Relaxed surfaces of Au4Ti4C3 (R-3m)

Miller indices refer to the conventional cell with roughly a = 3.1 Å, c = 110.0 Å. A slab's termination, or an adsorbate's site, needn't be the most stable one. Unless it was free, the lattice is the bulk crystal's, which may come from another functional.

A (0001) slab (8 Au, 6 C and 8 Ti atoms), relaxed in r2SCAN with the first 11 atoms held:
22
Lattice="3.08 0 0 -1.54 2.6674 0 0 0 48.9409" pbc="T T F"
Au 0 0 6.096
Au 0 1.778 8.397
Ti 1.54 0.889 10.515
C 0 0 11.578
Ti 0 1.778 12.925
C 1.54 0.889 14.122
Ti 0 0 15.322
C 0 1.778 16.666
Ti 1.54 0.889 17.733
Au 0 0 19.872
Au 0 1.778 22.158
Au 1.54 0.889 24.374
Au 0 0 26.589
Au 0 1.778 28.883
Ti 1.54 0.889 31.024
C 0 0 32.086
Ti 0 1.778 33.434
C 1.54 0.889 34.63
Ti 0 0 35.823
C 0 1.778 37.183
Ti 1.54 0.889 38.221
Au 0 0 40.334

A (0001) slab with F added as an adsorbate (32 Au, 24 C, 1 F and 32 Ti atoms), relaxed in r2SCAN with the first 44 atoms held:
89
Lattice="6.16 0 0 -3.08 5.3347 0 0 0 48.9409" pbc="T T F"
Au 0 0 6.096
Au 3.08 0 6.096
Au -1.54 2.667 6.096
Au 1.54 2.667 6.096
Au 0 1.778 8.397
Au 3.08 1.778 8.397
Au -1.54 4.446 8.397
Au 1.54 4.446 8.397
Ti 1.54 0.889 10.515
Ti 4.62 0.889 10.515
Ti 0 3.556 10.515
Ti 3.08 3.556 10.515
C 0 0 11.578
C 3.08 0 11.578
C -1.54 2.667 11.578
C 1.54 2.667 11.578
Ti 0 1.778 12.925
Ti 3.08 1.778 12.925
Ti -1.54 4.446 12.925
Ti 1.54 4.446 12.925
C 1.54 0.889 14.122
C 4.62 0.889 14.122
C 0 3.556 14.122
C 3.08 3.556 14.122
Ti 0 0 15.322
Ti 3.08 0 15.322
Ti -1.54 2.667 15.322
Ti 1.54 2.667 15.322
C 0 1.778 16.666
C 3.08 1.778 16.666
C -1.54 4.446 16.666
C 1.54 4.446 16.666
Ti 1.54 0.889 17.733
Ti 4.62 0.889 17.733
Ti 0 3.556 17.733
Ti 3.08 3.556 17.733
Au 0 0 19.872
Au 3.08 0 19.872
Au -1.54 2.667 19.872
Au 1.54 2.667 19.872
Au 0 1.778 22.158
Au 3.08 1.778 22.158
Au -1.54 4.446 22.158
Au 1.54 4.446 22.158
Au 1.54 0.889 24.371
Au 4.62 0.889 24.371
Au 0 3.557 24.371
Au 3.08 3.557 24.371
Au 0 0 26.585
Au 3.08 0 26.585
Au -1.54 2.667 26.585
Au 1.54 2.667 26.585
Au 0 1.778 28.875
Au 3.08 1.778 28.875
Au -1.54 4.446 28.875
Au 1.54 4.445 28.875
Ti 1.54 0.889 31.018
Ti 4.62 0.889 31.018
Ti 0 3.556 31.018
Ti 3.08 3.556 31.018
C 0 0 32.082
C 3.08 0 32.082
C -1.54 2.667 32.082
C 1.54 2.667 32.082
Ti 0 1.778 33.427
Ti 3.08 1.778 33.427
Ti -1.54 4.446 33.428
Ti 1.54 4.446 33.427
C 1.54 0.889 34.627
C 4.62 0.889 34.629
C 0 3.557 34.627
C 3.08 3.557 34.627
Ti 3.083 0.002 35.824
Ti 6.157 0.002 35.824
Ti 1.54 2.667 35.82
Ti 4.62 2.664 35.824
C 0.002 1.779 37.175
C 3.078 1.779 37.175
C -1.54 4.446 37.175
C 1.54 4.444 37.175
Ti 1.54 0.892 38.219
Ti 0.002 3.555 38.219
Ti 3.078 3.555 38.219
Ti 4.62 0.889 38.268
Au -1.54 2.679 40.31
Au 1.54 2.667 40.301
Au -3.07 5.329 40.31
Au -0.01 5.329 40.31
F -1.54 4.446 41.955

A (0001) slab with F added as an adsorbate (32 Au, 24 C, 1 F and 32 Ti atoms), relaxed in r2SCAN with the first 44 atoms held:
89
Lattice="6.16 0 0 -3.08 5.3347 0 0 0 48.9409" pbc="T T F"
Au 0 0 6.096
Au 3.08 0 6.096
Au -1.54 2.667 6.096
Au 1.54 2.667 6.096
Au 0 1.778 8.397
Au 3.08 1.778 8.397
Au -1.54 4.446 8.397
Au 1.54 4.446 8.397
Ti 1.54 0.889 10.515
Ti 4.62 0.889 10.515
Ti 0 3.556 10.515
Ti 3.08 3.556 10.515
C 0 0 11.578
C 3.08 0 11.578
C -1.54 2.667 11.578
C 1.54 2.667 11.578
Ti 0 1.778 12.925
Ti 3.08 1.778 12.925
Ti -1.54 4.446 12.925
Ti 1.54 4.446 12.925
C 1.54 0.889 14.122
C 4.62 0.889 14.122
C 0 3.556 14.122
C 3.08 3.556 14.122
Ti 0 0 15.322
Ti 3.08 0 15.322
Ti -1.54 2.667 15.322
Ti 1.54 2.667 15.322
C 0 1.778 16.666
C 3.08 1.778 16.666
C -1.54 4.446 16.666
C 1.54 4.446 16.666
Ti 1.54 0.889 17.733
Ti 4.62 0.889 17.733
Ti 0 3.556 17.733
Ti 3.08 3.556 17.733
Au 0 0 19.872
Au 3.08 0 19.872
Au -1.54 2.667 19.872
Au 1.54 2.667 19.872
Au 0 1.778 22.158
Au 3.08 1.778 22.158
Au -1.54 4.446 22.158
Au 1.54 4.446 22.158
Au 1.54 0.889 24.369
Au 4.62 0.889 24.369
Au 0 3.556 24.369
Au 3.08 3.556 24.369
Au 0 0 26.58
Au 3.08 0 26.58
Au -1.54 2.667 26.58
Au 1.54 2.667 26.58
Au 0 1.778 28.868
Au 3.08 1.778 28.868
Au -1.54 4.446 28.868
Au 1.54 4.446 28.868
Ti 1.54 0.889 31.01
Ti 4.62 0.889 31.009
Ti 0 3.556 31.009
Ti 3.08 3.556 31.009
C 0 0 32.073
C 3.08 0 32.073
C -1.54 2.667 32.074
C 1.54 2.668 32.073
Ti -0.001 1.779 33.419
Ti 3.081 1.779 33.419
Ti -1.54 4.445 33.419
Ti 1.54 4.446 33.417
C 1.54 0.889 34.617
C 4.62 0.889 34.619
C 0 3.556 34.619
C 3.08 3.556 34.619
Ti 3.081 0 35.811
Ti 6.159 0 35.811
Ti -1.54 2.667 35.821
Ti 1.54 2.668 35.811
C -0.001 1.779 37.169
C 3.081 1.779 37.169
C -1.54 4.445 37.169
C 1.54 4.446 37.157
Ti 1.54 0.889 38.197
Ti 4.62 0.87 38.229
Ti 0.016 3.566 38.229
Ti 3.064 3.566 38.229
Au 0.033 0.019 40.306
Au 3.047 0.019 40.306
Au 1.54 2.629 40.306
Au -1.54 2.667 40.285
F 1.54 0.889 42.002

A (0001) slab with F added as an adsorbate (32 Au, 24 C, 1 F and 32 Ti atoms), relaxed in r2SCAN with the first 44 atoms held:
89
Lattice="6.16 0 0 -3.08 5.3347 0 0 0 48.9409" pbc="T T F"
Au 0 0 6.096
Au 3.08 0 6.096
Au -1.54 2.667 6.096
Au 1.54 2.667 6.096
Au 0 1.778 8.397
Au 3.08 1.778 8.397
Au -1.54 4.446 8.397
Au 1.54 4.446 8.397
Ti 1.54 0.889 10.515
Ti 4.62 0.889 10.515
Ti 0 3.556 10.515
Ti 3.08 3.556 10.515
C 0 0 11.578
C 3.08 0 11.578
C -1.54 2.667 11.578
C 1.54 2.667 11.578
Ti 0 1.778 12.925
Ti 3.08 1.778 12.925
Ti -1.54 4.446 12.925
Ti 1.54 4.446 12.925
C 1.54 0.889 14.122
C 4.62 0.889 14.122
C 0 3.556 14.122
C 3.08 3.556 14.122
Ti 0 0 15.322
Ti 3.08 0 15.322
Ti -1.54 2.667 15.322
Ti 1.54 2.667 15.322
C 0 1.778 16.666
C 3.08 1.778 16.666
C -1.54 4.446 16.666
C 1.54 4.446 16.666
Ti 1.54 0.889 17.733
Ti 4.62 0.889 17.733
Ti 0 3.556 17.733
Ti 3.08 3.556 17.733
Au 0 0 19.872
Au 3.08 0 19.872
Au -1.54 2.667 19.872
Au 1.54 2.667 19.872
Au 0 1.778 22.158
Au 3.08 1.778 22.158
Au -1.54 4.446 22.158
Au 1.54 4.446 22.158
Au 1.54 0.889 24.37
Au 4.62 0.889 24.37
Au 0 3.556 24.37
Au 3.08 3.556 24.37
Au 0 0 26.582
Au 3.08 0 26.582
Au -1.54 2.667 26.582
Au 1.54 2.667 26.582
Au 0 1.778 28.873
Au 3.08 1.778 28.874
Au -1.54 4.446 28.873
Au 1.54 4.446 28.873
Ti 1.54 0.889 31.016
Ti 4.62 0.889 31.016
Ti 0 3.556 31.015
Ti 3.08 3.556 31.016
C 0 0 32.079
C 3.08 0 32.08
C -1.54 2.668 32.08
C 1.54 2.668 32.08
Ti 0 1.779 33.424
Ti 3.08 1.778 33.426
Ti -1.539 4.445 33.424
Ti 1.539 4.445 33.424
C 1.54 0.889 34.625
C 4.62 0.889 34.625
C 0 3.556 34.624
C 3.08 3.556 34.625
Ti 0 0 35.813
Ti 3.08 0.003 35.823
Ti 1.542 2.666 35.823
Ti 4.618 2.666 35.823
C 0 1.781 37.17
C 3.08 1.778 37.179
C -1.538 4.444 37.17
C 1.538 4.444 37.17
Ti 1.523 0.879 38.232
Ti 4.637 0.879 38.232
Ti 0 3.556 38.221
Ti 3.08 3.576 38.232
Au 0 0 40.315
Au 3.08 0.008 40.308
Au 1.547 2.663 40.308
Au 4.613 2.663 40.308
F 0 0 42.362
